Relaxed point defects in YGaO3 (Pnma)

Each is one defect in a periodic cell, named by the atoms that it adds and removes. Nearby atoms may have rearranged, and its site needn't be the most stable one. Unless it was free, the lattice is the bulk crystal's, which may come from another functional.

One interstitial Cu atom (CuGa16O48Y16, charge +1), loosely relaxed in r2SCAN:
81
Lattice="0 0 10.5118 -5.5355 -7.5459 5.2559 5.5355 -7.5459 5.2559" pbc="T T T"
Y -0.387 -1.867 2.712
O 1.109 -3.331 3.646
O -1.713 -3.321 4.173
O -0.232 -5.764 4.562
Ga 0.275 -4.098 5.113
Ga -5.505 -7.506 5.308
Y -2.443 -5.694 5.335
Y 3.184 -5.713 5.327
Cu -1.172 -2.677 5.955
O 0.4 -1.687 6.041
O -3.873 -7.124 6.326
O 1.667 -7.14 6.256
O 1.699 -4.274 6.284
O -1.1 -7.189 6.841
O -1.176 -4.423 6.845
O 4.452 -7.132 6.875
O -2.62 -9.438 7.341
O 2.937 -9.396 7.341
Y 0.352 -5.735 7.832
Ga 2.747 -11.294 7.868
Y -0.431 -9.426 7.929
Ga -2.798 -7.538 7.9
Ga 2.776 -7.516 7.869
Ga 2.757 -3.78 7.89
Y -0.311 -1.757 8.214
O -3 -5.665 8.475
O 2.556 -5.664 8.453
O 1.037 -10.884 8.888
O -4.467 -7.964 8.944
O 1.026 -7.914 8.869
O 1.094 -3.356 8.911
O -1.703 -10.936 9.486
O -1.697 -7.939 9.466
O 3.845 -7.938 9.509
O -1.683 -3.334 9.461
O -0.178 -13.203 9.956
O -0.214 -5.644 9.984
Y 2.183 -9.34 10.27
Y -3.094 -9.403 10.425
Ga -0.035 -11.324 10.516
Ga -0.079 -7.532 10.495
Ga -0.001 -3.763 10.507
Y 3.144 -5.664 10.604
Y -2.425 -5.606 10.615
O 0.094 -9.419 11.049
O 0.184 -1.868 11.027
O 1.644 -11.727 11.53
O 1.648 -7.161 11.497
O 1.67 -4.187 11.532
O -3.848 -7.018 11.574
O -1.114 -11.737 12.117
O -1.121 -7.135 12.098
O 4.423 -7.08 12.15
O -1.094 -4.143 12.104
O 3.004 -9.457 12.49
O -2.579 -9.432 12.594
Y 0.363 -5.69 12.909
Y 0.354 -13.179 13.071
Ga 2.756 -7.554 13.112
Ga -2.765 -7.52 13.136
Ga 2.768 -3.791 13.137
Ga 2.73 -11.342 13.153
Y -0.392 -9.453 13.234
O 2.521 -5.666 13.693
O -2.958 -5.613 13.69
O 1.115 -8.013 14.135
O 1.077 -10.916 14.152
O -4.386 -7.882 14.232
O -1.688 -10.921 14.74
O -1.679 -7.975 14.725
O 3.846 -7.925 14.763
O -0.2 -13.184 15.228
Y -3.114 -9.44 15.688
Y 2.372 -9.429 15.69
Ga -0.007 -7.584 15.74
Ga 0.025 -15.035 15.81
Ga -0.016 -11.309 15.758
O 0.171 -9.439 16.301
O 1.672 -11.665 16.779
O -1.101 -11.701 17.371
Y 0.379 -13.157 18.303

One interstitial Cu atom (CuGa16O48Y16, charge +3), loosely relaxed in r2SCAN:
81
Lattice="0 0 10.5118 -5.5355 -7.5459 5.2559 5.5355 -7.5459 5.2559" pbc="T T T"
Ga 2.733 -3.726 2.6
Y -0.374 -1.908 2.702
O 1.111 -3.318 3.635
O -1.626 -3.444 4.244
O 0.022 -5.674 4.724
Ga 0.103 -7.571 5.281
Y 3.039 -5.745 5.321
Ga 0.1 -3.76 5.25
Y -2.051 -5.687 5.417
O 0.177 -1.89 5.79
O -4.142 -6.625 6.024
O 1.68 -7.196 6.349
O 1.741 -4.161 6.273
O 4.415 -7.2 6.816
O -1.041 -7.14 6.905
O -0.973 -4.202 6.893
O -2.589 -9.296 7.244
O 2.893 -9.524 7.426
Y -0.368 -9.425 7.887
Ga 2.773 -7.6 7.911
Y 0.457 -5.651 7.855
Ga -2.715 -3.82 7.922
Ga -2.682 -7.531 7.996
Y -0.358 -1.954 7.961
O -2.984 -5.694 8.401
O 2.659 -5.687 8.433
O -4.459 -7.897 8.838
O 1.121 -3.424 8.897
O 1.099 -8.043 8.963
O 0.917 -11.098 9.162
O -1.786 -10.713 9.422
O 3.889 -7.988 9.465
O -1.66 -3.444 9.514
O -0.432 -13.429 9.591
O -1.651 -7.931 9.552
O -0.146 -5.673 9.984
Cu 1.01 -12.634 10.296
Y 2.448 -9.475 10.448
Y -3.202 -9.319 10.471
Ga 5.486 -7.595 10.499
Ga 0.029 -3.786 10.513
Ga -0.452 -10.843 10.614
Ga 0.034 -7.522 10.554
Y -2.351 -5.671 10.607
Y 3.105 -5.66 10.617
O 0.236 -1.894 11.076
O 0.252 -9.321 11.246
O 1.939 -11.632 11.452
O -3.843 -7.172 11.52
O 1.699 -4.148 11.519
O 1.69 -7.123 11.564
O -1.084 -11.838 12.014
O 4.41 -7.206 12.094
O -1.058 -4.193 12.117
O -1.106 -7.079 12.167
O 2.974 -9.5 12.592
O -2.485 -9.445 12.588
Y 0.424 -5.657 13.029
Ga -2.735 -11.322 13.115
Ga 2.783 -7.582 13.137
Y 0.272 -13.267 13.19
Ga -2.761 -7.537 13.182
Ga -2.671 -3.871 13.156
Y -0.334 -9.368 13.39
O 2.605 -5.637 13.658
O -3.043 -5.663 13.818
O 1.102 -10.986 14.146
O -4.396 -8.087 14.157
O 1.16 -7.954 14.204
O -1.625 -10.946 14.694
O 3.826 -8.093 14.714
O -1.641 -7.911 14.816
O -0.183 -13.225 15.369
Y -3.12 -9.506 15.593
Y 2.442 -9.523 15.727
Ga 5.434 -7.664 15.681
Ga 0.007 -11.319 15.757
O 0.216 -9.452 16.263
O 1.697 -11.731 16.838
O -1.101 -11.631 17.373
Y 0.35 -13.242 18.047

One interstitial Cu atom (CuGa16O48Y16, charge -1), loosely relaxed in r2SCAN:
81
Lattice="0 0 10.5118 -5.5355 -7.5459 5.2559 5.5355 -7.5459 5.2559" pbc="T T T"
Ga 2.76 -3.776 2.641
Y -0.355 -1.912 2.778
O 1.123 -3.342 3.666
O -1.622 -3.377 4.266
O -0.107 -5.644 4.712
Ga 0.074 -7.539 5.264
Ga 0.094 -3.763 5.259
Y 3.23 -5.513 5.365
Y -2.179 -5.576 5.53
O 0.213 -1.852 5.744
O -3.781 -7.109 6.246
O 1.738 -7.087 6.255
O 1.725 -4.095 6.307
O 4.456 -7.057 6.771
O -1.017 -7.114 6.898
O -0.922 -4.147 6.927
O -2.571 -9.401 7.349
O 3.049 -9.42 7.3
Ga 2.806 -7.546 7.834
Ga 2.758 -11.316 7.93
Ga -2.758 -7.524 7.894
Y 0.458 -5.669 7.852
Y -0.309 -1.966 7.898
Y -0.37 -9.374 8.013
Ga -2.69 -3.719 7.978
O -2.926 -5.662 8.441
O 2.623 -5.651 8.438
O 1.198 -10.683 8.851
O -4.429 -7.936 8.882
O 1.104 -7.88 8.894
O 1.091 -3.407 8.961
O 3.881 -7.964 9.417
O -1.713 -10.863 9.484
O -1.664 -7.924 9.509
O -1.685 -3.501 9.582
O -0.151 -5.671 10.007
Cu 0.936 -13.249 10.104
Y 2.429 -9.425 10.445
Ga 0.006 -11.26 10.536
Y -3.112 -9.383 10.455
Ga 0.027 -7.537 10.535
Y -2.362 -5.664 10.596
Y 3.101 -5.671 10.604
Ga 0.015 -3.787 10.571
O 0.193 -9.404 11.075
O 0.215 -1.927 11.149
O -3.855 -7.129 11.531
O 1.677 -7.157 11.557
O 1.662 -4.209 11.578
O 1.942 -11.561 11.673
O 4.392 -7.155 11.991
O -1.121 -7.131 12.141
O -1.11 -4.227 12.176
O -1.117 -11.572 12.311
O -2.605 -9.379 12.622
O 3.038 -9.416 12.561
Y 0.428 -13.106 12.958
Y 0.377 -5.7 13.053
Ga -2.77 -11.269 13.216
Y -0.399 -9.421 13.245
Ga 2.823 -7.562 13.203
Ga -2.785 -7.521 13.211
O 2.485 -5.674 13.722
O -3.097 -5.663 13.854
O 1.077 -10.893 14.202
O -4.409 -8.115 14.206
O 1.1 -7.986 14.17
O 3.814 -8.404 14.684
O -1.718 -10.852 14.832
O -1.628 -7.923 14.769
O -0.203 -13.175 15.212
Ga -0.01 -15.075 15.682
Y 2.341 -9.558 15.738
Y -3.131 -9.356 15.722
Ga 5.296 -7.756 15.666
Ga -0.054 -11.281 15.757
O 0.179 -9.415 16.377
O 1.694 -11.724 16.785
O -1.134 -11.714 17.358
Y 0.323 -13.231 18.032
O -0.751 -13.796 19.773

One interstitial Cu atom (CuGa16O48Y16, atomic moments summing to 0.9 μB), loosely relaxed in r2SCAN:
81
Lattice="0 0 10.5118 -5.5355 -7.5459 5.2559 5.5355 -7.5459 5.2559" pbc="T T T"
Y -0.435 -1.898 2.745
O 1.162 -3.358 3.522
O -1.881 -3.253 4.13
O -0.201 -5.808 4.53
Ga 0.411 -4.131 5.052
Ga -5.483 -7.52 5.312
Y 3.208 -5.74 5.303
Y -2.397 -5.618 5.361
Cu -1.103 -2.824 5.931
O 0.38 -1.587 6.102
O 1.665 -7.132 6.245
O -3.853 -7.097 6.31
O 1.821 -4.294 6.278
O -1.095 -7.173 6.841
O 4.452 -7.128 6.863
O -1.295 -4.465 7.067
O -2.588 -9.42 7.313
O 2.918 -9.374 7.292
Y 0.358 -5.714 7.823
Ga 2.696 -11.278 7.856
Y -0.427 -9.408 7.942
Ga -2.809 -7.53 7.901
Ga 2.768 -7.518 7.859
Y -0.334 -1.784 8.198
O -3.086 -5.693 8.547
O 2.573 -5.67 8.455
O 0.984 -10.886 8.875
O -4.478 -8.007 8.938
O 1.025 -7.914 8.87
O 1.088 -3.369 8.896
O -1.708 -10.933 9.488
O -1.711 -7.948 9.475
O 3.836 -7.927 9.5
O -1.706 -3.329 9.532
O -0.171 -13.209 9.963
O -0.218 -5.646 9.981
Y 2.204 -9.335 10.303
Y -3.129 -9.405 10.438
Ga -0.036 -11.316 10.512
Ga -0.086 -7.534 10.488
Ga -0.007 -3.757 10.516
Y 3.138 -5.675 10.6
Y -2.417 -5.591 10.63
O 0.096 -9.411 11.048
O 0.206 -1.87 11.057
O 1.62 -11.72 11.544
O 1.644 -7.161 11.496
O 1.686 -4.19 11.487
O -3.839 -6.978 11.583
O -1.08 -11.721 12.13
O -1.114 -7.131 12.105
O 4.402 -7.034 12.137
O -1.089 -4.147 12.124
O 3.032 -9.464 12.482
O -2.58 -9.427 12.591
Y 0.394 -5.689 12.892
Y 0.346 -13.193 13.061
Ga -2.751 -11.332 13.148
Ga 2.769 -7.563 13.105
Ga -2.769 -7.507 13.145
Ga 2.702 -11.349 13.204
Y -0.396 -9.445 13.217
O 2.539 -5.676 13.684
O -2.968 -5.612 13.711
O 1.13 -8.037 14.12
O 1.068 -10.897 14.164
O -4.395 -7.9 14.223
O -1.681 -10.916 14.74
O -1.677 -7.994 14.718
O 3.862 -7.932 14.757
O -0.21 -13.181 15.219
Y -3.118 -9.442 15.68
Y 2.373 -9.407 15.674
Ga -0.012 -7.591 15.733
Ga 0.026 -15.018 15.809
Ga -0.018 -11.308 15.759
O 0.167 -9.436 16.303
O 1.655 -11.668 16.781
O -1.098 -11.699 17.359
Y 0.373 -13.155 18.312
Ga -2.74 -11.335 18.359

One interstitial Cu atom (CuGa16O48Y16, charge +2, atomic moments summing to 1 μB), loosely relaxed in r2SCAN:
81
Lattice="0 0 10.5118 -5.5355 -7.5459 5.2559 5.5355 -7.5459 5.2559" pbc="T T T"
Ga 2.739 -3.787 2.65
Y -0.326 -1.858 2.642
O 1.083 -3.298 3.732
O -1.852 -3.458 4.26
O -0.216 -5.767 4.575
Ga 0.334 -4.151 5.192
Ga -5.498 -7.518 5.288
Y 3.167 -5.779 5.324
Y -2.428 -5.623 5.329
Cu -1.096 -2.378 5.54
O 0.462 -1.658 6.153
O 1.665 -7.179 6.271
O -3.879 -7.106 6.303
O 1.747 -4.339 6.331
O -0.99 -4.096 6.712
O -1.098 -7.102 6.824
O 4.46 -7.191 6.92
O -2.647 -9.422 7.335
O 2.961 -9.423 7.361
Y -0.457 -9.442 7.914
Ga 2.75 -7.578 7.873
Ga -2.784 -7.512 7.867
Y 0.372 -5.697 7.857
Ga 2.789 -3.815 7.91
Y -0.331 -1.852 8.21
O -2.922 -5.597 8.368
O 2.584 -5.761 8.512
O 0.973 -10.9 8.879
O 1.025 -7.955 8.881
O -4.433 -7.924 8.948
O 1.11 -3.432 8.923
O -1.696 -7.909 9.438
O -1.735 -10.931 9.486
O -1.689 -3.355 9.455
O 3.98 -8.238 9.643
O -0.202 -13.219 9.977
O -0.215 -5.645 9.993
Y 2.04 -9.413 10.323
Ga -0.106 -11.349 10.514
Y -3.053 -9.373 10.456
Ga -0.107 -7.518 10.496
Ga 0.006 -3.783 10.529
Ga -5.438 -7.443 10.583
Y -2.433 -5.574 10.562
Y 3.134 -5.642 10.673
O 0.193 -1.881 10.977
O -0.021 -9.427 11.051
O 1.629 -11.662 11.512
O 1.629 -7.186 11.49
O -3.826 -6.979 11.568
O 1.643 -4.183 11.578
O -1.124 -11.78 12.126
O -1.145 -7.133 12.093
O 4.417 -7.031 12.134
O -1.097 -4.138 12.126
O 3.048 -9.433 12.442
O -2.586 -9.449 12.627
Y 0.349 -5.72 12.93
Y 0.375 -13.187 13.056
Ga 2.721 -11.256 13.11
Ga 2.771 -7.566 13.105
Ga -2.784 -7.513 13.144
Y -0.411 -9.436 13.26
O 2.511 -5.668 13.695
O -2.983 -5.618 13.706
O 1.116 -8.012 14.133
O 1.08 -10.903 14.15
O -4.409 -7.911 14.206
O -1.68 -7.967 14.726
O -1.687 -10.938 14.753
O 3.847 -7.947 14.76
O -0.215 -13.193 15.202
Y -3.104 -9.436 15.667
Y 2.364 -9.433 15.691
Ga -0.015 -7.58 15.748
Ga -0.02 -11.316 15.759
O 0.151 -9.435 16.294
O 1.665 -11.657 16.774
O -1.118 -11.687 17.374
Y 0.359 -13.147 18.325
Ga 2.729 -11.301 18.376

One interstitial Ag atom (AgGa16O48Y16, charge +1), loosely relaxed in r2SCAN:
81
Lattice="0 0 10.5118 -5.5355 -7.5459 5.2559 5.5355 -7.5459 5.2559" pbc="T T T"
Ga -2.783 -3.809 2.683
Y -0.381 -1.931 2.833
O 1.116 -3.341 3.687
O -1.631 -3.424 4.272
O -0.013 -5.672 4.738
Y 3.017 -5.699 5.343
Ga 0.097 -3.762 5.28
Y -2.079 -5.638 5.476
O 0.187 -1.889 5.807
O -3.604 -7.295 6.261
O 1.704 -7.214 6.327
O 1.703 -4.174 6.322
O 4.467 -7.166 6.844
O -0.974 -7.13 6.915
O -0.996 -4.188 6.91
O -2.564 -9.402 7.325
O 2.985 -9.471 7.354
Ga -2.774 -11.288 7.913
Ga 2.779 -7.599 7.911
Ga -2.759 -7.536 7.924
Y 0.459 -5.673 7.875
Y -0.377 -1.987 7.938
Y -0.378 -9.341 7.967
O -3.011 -5.653 8.432
O 2.676 -5.677 8.431
O 1.084 -10.82 8.926
O -4.48 -7.909 8.924
O 1.1 -7.919 8.948
O 1.095 -3.426 8.938
O -1.745 -10.607 9.438
O -0.718 -12.835 9.45
O 3.856 -7.992 9.502
O -1.699 -7.845 9.524
O -1.682 -3.411 9.507
O -0.171 -5.672 10.003
Ag 0.9 -13.477 10.406
Ga -0.211 -11.142 10.421
Y 2.378 -9.497 10.446
Y -3.15 -9.303 10.472
Ga 5.484 -7.578 10.535
Ga 0.003 -3.825 10.547
Ga -0.257 -0.391 10.541
Ga -0.002 -7.54 10.55
Y -2.385 -5.671 10.61
Y 3.073 -5.673 10.64
O 0.171 -9.396 11.101
O 0.212 -2.02 11.194
O 1.779 -11.67 11.505
O -3.87 -7.152 11.566
O 1.651 -7.155 11.568
O 1.66 -4.204 11.573
O -1.084 -11.747 12.051
O 4.399 -7.17 12.126
O -1.121 -7.142 12.148
O -1.135 -4.238 12.142
O 2.961 -9.464 12.599
O -2.58 -9.421 12.626
Y 0.357 -5.669 13.04
Ga -2.749 -11.307 13.143
Ga 2.743 -7.57 13.145
Y 0.282 -13.17 13.211
Ga 2.75 -11.335 13.151
Ga -2.796 -7.536 13.208
Y -0.378 -9.409 13.257
O 2.496 -5.666 13.685
O -3.027 -5.677 13.807
O 1.047 -10.957 14.168
O -4.493 -8.106 14.226
O 1.115 -8.009 14.195
O -1.661 -10.906 14.712
O 3.775 -8.058 14.755
O -1.626 -7.937 14.764
O -0.216 -13.213 15.346
Y 2.358 -9.544 15.714
Y -3.113 -9.43 15.704
Ga -0.06 -11.286 15.775
Ga 0.068 -7.585 15.787
O 0.177 -9.453 16.329
O 1.666 -11.723 16.798
O -1.162 -11.697 17.336
Y 0.326 -13.17 18.086

One interstitial Ag atom (AgGa16O48Y16, charge +3), loosely relaxed in r2SCAN:
81
Lattice="0 0 10.5118 -5.5355 -7.5459 5.2559 5.5355 -7.5459 5.2559" pbc="T T T"
Ga 2.737 -3.736 2.618
Y -0.416 -1.92 2.686
O 1.103 -3.314 3.644
O -1.597 -3.441 4.222
O -0.014 -5.683 4.722
Ga 0.075 -7.549 5.337
Y 3.002 -5.815 5.302
Y -2.121 -5.662 5.331
Ga 0.083 -3.78 5.283
O 0.154 -1.899 5.816
O -4.124 -6.693 6.122
O 1.725 -4.229 6.282
O 1.643 -7.192 6.405
O 4.399 -7.251 6.832
O -1.095 -7.1 6.867
O -0.963 -4.192 6.922
O -2.603 -9.304 7.313
O 2.89 -9.492 7.422
Ga 2.756 -7.591 7.944
Ga -2.687 -7.482 7.934
Y 0.424 -5.662 7.869
Ga 2.77 -3.839 7.885
Y -0.346 -9.457 7.962
Ga -2.727 -3.806 7.954
Y -0.373 -1.966 7.981
O -3.02 -5.679 8.45
O 2.63 -5.702 8.501
O -4.5 -7.897 8.844
O 1.079 -10.979 8.95
O 1.14 -3.414 8.897
O 1.086 -8.017 8.99
O -0.517 -13.515 9.518
O -1.749 -10.733 9.451
O 3.879 -7.976 9.491
O -1.646 -7.923 9.532
O -1.654 -3.436 9.524
O -0.147 -5.663 10.011
Y -3.324 -9.262 10.272
Ag 0.797 -12.426 10.397
Y 2.44 -9.49 10.445
Ga -0.071 -0.121 10.435
Ga 0.028 -3.781 10.517
Ga 5.438 -7.604 10.555
Ga 0.039 -7.524 10.571
Y -2.346 -5.663 10.624
Y 3.086 -5.666 10.671
Ga -0.975 -10.552 11.045
O 0.246 -1.896 11.064
O 0.314 -9.35 11.287
O 2.124 -11.541 11.449
O -3.838 -7.211 11.504
O 1.697 -4.127 11.527
O 1.673 -7.116 11.6
O -1.12 -12.04 12.048
O 4.418 -7.188 12.137
O -1.074 -4.158 12.116
O -1.087 -7.106 12.17
O -2.27 -9.617 12.291
O 2.971 -9.462 12.625
Y 0.395 -5.626 13.035
Ga -2.744 -7.541 13.135
Ga 2.792 -7.58 13.154
Ga -2.734 -3.837 13.167
Y 0.228 -13.377 13.27
Y -0.258 -9.297 13.495
O 2.57 -5.624 13.647
O -2.99 -5.688 13.713
O -4.323 -8.139 14.132
O 1.089 -10.967 14.156
O 1.204 -7.908 14.287
O -1.631 -10.908 14.669
O 3.838 -8.11 14.738
O -1.652 -7.947 14.769
O -0.202 -13.224 15.428
Y -3.103 -9.511 15.651
Ga -0.008 -11.309 15.766
Y 2.434 -9.524 15.75
O 0.182 -9.439 16.275
O 1.7 -11.715 16.782
O -1.113 -11.626 17.386
Y 0.384 -13.217 18.045

One interstitial Ag atom (AgGa16O48Y16, charge -1), loosely relaxed in r2SCAN:
81
Lattice="0 0 10.5118 -5.5355 -7.5459 5.2559 5.5355 -7.5459 5.2559" pbc="T T T"
Ga 0.015 -0.028 0.102
Y -0.423 -1.969 2.758
O 1.095 -3.53 3.484
O -1.901 -3.511 4.118
O -0.206 -5.71 4.687
Ga 0.028 -3.903 5.242
Y -2.448 -5.696 5.314
Y 3.126 -5.739 5.325
Ag -0.89 -1.784 5.652
O 1.65 -7.183 6.262
O 1.714 -4.261 6.273
O -3.882 -7.143 6.377
O -1.119 -7.234 6.876
O 4.435 -7.192 6.898
O -1.201 -4.419 6.883
O -2.647 -9.47 7.343
O 2.93 -9.437 7.331
Y 0.347 -5.736 7.762
Ga -2.761 -3.782 7.835
Y -0.477 -9.451 7.911
Ga -2.805 -7.557 7.948
Ga 2.725 -7.573 7.859
Y -0.299 -1.839 8.248
O 2.532 -5.685 8.408
O -3.027 -5.674 8.47
O 0.929 -10.946 8.857
O 0.957 -7.989 8.864
O 1.143 -3.361 8.921
O -4.458 -8.022 9.005
O -1.715 -11.039 9.458
O -1.762 -8.04 9.517
O 3.64 -7.915 9.485
O -1.663 -3.367 9.485
O -0.169 -5.682 9.909
O -0.198 -13.255 10.054
Y 2.127 -9.501 10.231
Y -3.23 -9.642 10.407
Ga -0.097 -11.345 10.538
Ga -0.121 -7.57 10.506
Y 3.13 -5.786 10.544
Y -2.32 -5.464 10.538
Ga 0.081 -3.814 10.519
Ga -5.167 -7.272 10.643
O 0.089 -9.466 11.066
O 0.214 -1.929 11.072
O 1.621 -11.725 11.505
O 1.599 -7.193 11.527
O 1.714 -4.275 11.461
O -3.83 -6.476 11.608
O -4.478 -8.679 11.906
O -1.126 -11.821 12.102
O -1.153 -7.104 12.091
O 4.424 -7.036 12.087
O -1.061 -4.185 12.088
O 2.991 -9.439 12.526
O -2.385 -9.514 12.558
Y 0.363 -13.205 12.996
Ga -2.903 -7.593 12.995
Y 0.375 -5.698 13.025
Ga -2.744 -11.343 13.139
Ga 2.766 -7.581 13.093
Ga 2.757 -3.85 13.064
Y -0.353 -9.407 13.255
O -3.05 -5.669 13.738
O 2.599 -5.727 13.665
O 1.104 -10.9 14.119
O 1.108 -7.95 14.164
O -4.383 -7.936 14.338
O -1.66 -10.919 14.727
O -1.688 -7.946 14.706
O 3.866 -7.963 14.764
O -0.23 -13.178 15.126
Ga -0.014 -11.326 15.723
Y -3.075 -9.425 15.671
Y 2.356 -9.439 15.683
Ga -0.049 -7.57 15.746
O 0.126 -9.427 16.264
O 1.712 -11.506 16.69
O -1.084 -11.702 17.332
Ga 2.7 -11.378 18.326
Y 0.286 -13.111 18.427

One interstitial Ag atom (AgGa16O48Y16, atomic moments summing to 0.9 μB), loosely relaxed in r2SCAN:
81
Lattice="0 0 10.5118 -5.5355 -7.5459 5.2559 5.5355 -7.5459 5.2559" pbc="T T T"
Y -0.398 -1.916 2.704
O 1.102 -3.456 3.547
O -1.887 -3.471 4.16
O -0.205 -5.741 4.643
Ga 0.155 -3.999 5.198
Ga -5.503 -7.537 5.325
Y 3.142 -5.748 5.317
Y -2.43 -5.647 5.344
Ag -0.999 -1.976 5.622
O 1.655 -7.17 6.266
O 1.728 -4.26 6.267
O -3.886 -7.119 6.353
O 0.828 -1.424 6.478
O -1.116 -7.196 6.858
O 4.451 -7.174 6.89
O -1.154 -4.354 6.877
O -2.646 -9.449 7.338
O 2.934 -9.429 7.322
Y 0.351 -5.726 7.795
Ga -2.766 -3.777 7.849
Y -0.471 -9.439 7.903
Ga 2.74 -7.556 7.86
Ga -2.808 -7.541 7.918
Ga 2.772 -3.781 7.881
Y -0.33 -1.84 8.264
O 2.545 -5.677 8.419
O -3.016 -5.665 8.455
O 0.944 -10.923 8.857
O 0.962 -7.962 8.858
O 1.127 -3.376 8.924
O -4.462 -8.023 9.009
O -1.71 -11.014 9.449
O -1.738 -7.975 9.491
O 3.689 -7.917 9.486
O -1.686 -3.375 9.499
O -0.196 -5.665 9.935
O -0.198 -13.24 9.999
Y 2.059 -9.447 10.235
Y -3.09 -9.538 10.422
Ga -0.088 -11.36 10.513
Ga -0.11 -7.535 10.501
Ga 0.05 -3.809 10.522
Ga -5.262 -7.369 10.65
Y 3.14 -5.761 10.561
Y -2.368 -5.518 10.565
O 0.019 -9.45 11.041
O 0.208 -1.906 11.031
O 1.611 -11.705 11.517
O 1.614 -7.196 11.508
O 1.695 -4.251 11.488
O -3.794 -6.745 11.633
O -1.131 -11.778 12.099
O -1.117 -7.1 12.105
O 4.435 -7.051 12.107
O -1.072 -4.168 12.1
O 2.963 -9.441 12.537
O -2.458 -9.436 12.6
Y 0.352 -13.185 13.032
Y 0.381 -5.69 12.989
Ga 2.765 -7.577 13.102
Ga -2.783 -7.528 13.119
Ga 2.759 -3.834 13.085
Y -0.353 -9.43 13.244
O 2.569 -5.714 13.668
O -3.003 -5.641 13.738
O 1.092 -10.919 14.143
O 1.112 -7.983 14.16
O -4.382 -7.927 14.269
O -1.665 -10.926 14.722
O -1.675 -7.959 14.728
O 3.854 -7.951 14.775
O -0.193 -13.197 15.185
Ga -0.021 -11.326 15.739
Y -3.088 -9.44 15.668
Y 2.359 -9.445 15.678
Ga -0.028 -7.575 15.749
O 0.144 -9.438 16.28
O 1.678 -11.61 16.75
O -1.103 -11.706 17.336
Ga 2.725 -11.338 18.346
Y 0.344 -13.119 18.367

One interstitial Ag atom (AgGa16O48Y16, charge +2, atomic moments summing to 0.9 μB), loosely relaxed in r2SCAN:
81
Lattice="0 0 10.5118 -5.5355 -7.5459 5.2559 5.5355 -7.5459 5.2559" pbc="T T T"
Ga 2.744 -3.75 2.623
Y -0.407 -1.917 2.689
O 1.102 -3.318 3.653
O -1.598 -3.425 4.222
O -0.058 -5.68 4.725
Ga 0.07 -7.535 5.331
Y 3.028 -5.819 5.319
Ga 0.072 -3.782 5.29
Y -2.184 -5.664 5.354
O 0.163 -1.891 5.827
O -3.921 -6.987 6.22
O 1.718 -4.243 6.29
O 1.659 -7.198 6.393
O 4.442 -7.216 6.84
O -1.071 -7.126 6.866
O -0.959 -4.187 6.929
O -2.595 -9.366 7.341
O 2.946 -9.466 7.367
Ga -2.744 -7.501 7.839
Ga 2.768 -7.589 7.943
Y 0.415 -5.675 7.86
Ga -2.72 -3.793 7.948
Ga 2.758 -3.837 7.905
Y -0.348 -9.425 7.957
Y -0.371 -1.96 7.989
O -2.985 -5.68 8.445
O 2.605 -5.707 8.507
O 1.151 -10.87 8.843
O -4.515 -7.899 8.867
O 1.138 -3.403 8.907
O 1.088 -8.002 8.986
O -0.537 -13.562 9.519
O -1.739 -10.744 9.463
O 3.863 -7.996 9.496
O -1.657 -7.913 9.507
O -1.655 -3.441 9.522
O -0.145 -5.661 10.008
Y -3.32 -9.251 10.258
Ag 0.696 -12.313 10.378
Y 2.431 -9.513 10.453
Ga 5.433 -7.593 10.541
Ga 0.028 -3.784 10.521
Ga -0.032 -0.104 10.456
Ga 0.036 -7.521 10.567
Y -2.35 -5.675 10.601
Y 3.086 -5.665 10.665
Ga -0.991 -10.547 11.07
O 0.226 -1.913 11.058
O 0.303 -9.338 11.292
O 2.104 -11.553 11.495
O -3.841 -7.198 11.506
O 1.691 -4.14 11.538
O 1.667 -7.103 11.608
O -1.143 -12.022 12.105
O 4.416 -7.162 12.122
O -1.078 -4.172 12.118
O -1.095 -7.102 12.165
O -2.286 -9.611 12.293
O 2.981 -9.437 12.632
Y 0.387 -5.629 13.049
Ga -2.746 -7.526 13.136
Ga -2.738 -3.815 13.149
Y 0.311 -13.354 13.218
Ga 2.802 -7.57 13.163
Y -0.275 -9.303 13.507
O -2.999 -5.678 13.729
O 2.559 -5.625 13.67
O 1.083 -10.965 14.149
O -4.329 -8.128 14.122
O 1.191 -7.901 14.278
O -1.653 -10.889 14.694
O 3.843 -8.132 14.752
O -1.652 -7.95 14.752
O -0.215 -13.224 15.358
Y -3.119 -9.464 15.681
Y 2.426 -9.528 15.732
Ga -0.011 -11.322 15.763
O 0.175 -9.44 16.265
O 1.704 -11.732 16.753
O -1.106 -11.66 17.385
Y 0.387 -13.222 18.076
